Relaxed crystal structures

UNi3 (P-4m2), relaxed in r2SCAN:
{"group": "P-4m2", "cell": {"a": 4.842, "c": 7.031}, "sites": [["Ni", "1a", 0, 0, 0], ["U", "1c", 0.5, 0.5, 0.5], ["U", "2g", 0, 0.5, 0.2193], ["Ni", "4j", 0.2472, 0, 0.3737], ["Ni", "4k", 0.2479, 0.5, 0.8727]]}

ScNi3 (Cmcm), relaxed in r2SCAN:
{"group": "Cmcm", "cell": {"a": 9.496, "b": 13.581, "c": 4.762}, "sites": [["Ni", "4c", 0, 0.1968, 0.25], ["Sc", "4c", 0, 0.701, 0.25], ["Sc", "8g", 0.2346, 0.0712, 0.25], ["Ni", "4a", 0, 0, 0], ["Ni", "4b", 0, 0.5, 0], ["Ni", "8d", 0.25, 0.25, 0], ["Ni", "8g", 0.1236, 0.3744, 0.25], ["Ni", "8g", 0.1248, 0.877, 0.25]]}

ScNi3 (Pmc21), relaxed in r2SCAN:
{"group": "Pmc2_1", "cell": {"a": 4.76, "b": 8.302, "c": 7.767}, "sites": [["Ni", "2a", 0, 0.3304, 0.0625], ["Sc", "2b", 0.5, 0.8363, 0.0759], ["Sc", "2a", 0, 0.3526, 0.4304], ["Sc", "2b", 0.5, 0.8138, 0.4628], ["Ni", "2a", 0, 0.0005, 0.0151], ["Ni", "2b", 0.5, 0.5034, 0.0151], ["Ni", "2a", 0, 0.8344, 0.2657], ["Ni", "2b", 0.5, 0.3356, 0.2613], ["Ni", "4c", 0.2496, 0.0875, 0.2643], ["Ni", "4c", 0.247, 0.5879, 0.2603]]}

ScNi3 (P41212), relaxed in r2SCAN:
{"group": "P4_12_12", "cell": {"a": 9.549, "c": 6.723}, "sites": [["Ni", "4a", 0.1225, 0.1225, 0], ["Sc", "4a", 0.6111, 0.6111, 0], ["Sc", "8b", 0.3567, 0.1246, 0.2356], ["Ni", "8b", 0.1259, -0.0019, 0.3743], ["Ni", "8b", 0.2515, 0.1247, 0.6239], ["Ni", "8b", 0.2501, 0.8757, 0.121], ["Ni", "8b", 0.375, 0.0002, 0.8688]]}

ScNi3 (R-3m), relaxed in r2SCAN:
{"group": "R-3m", "cell": {"a": 4.773, "c": 23.52}, "sites": [["Sc", "3a", 0, 0, 0], ["Sc", "6c", 0, 0, 0.1393], ["Ni", "3b", 0, 0, 0.5], ["Ni", "6c", 0, 0, 0.3337], ["Ni", "18h", 0.1651, 0.8349, 0.25]]}
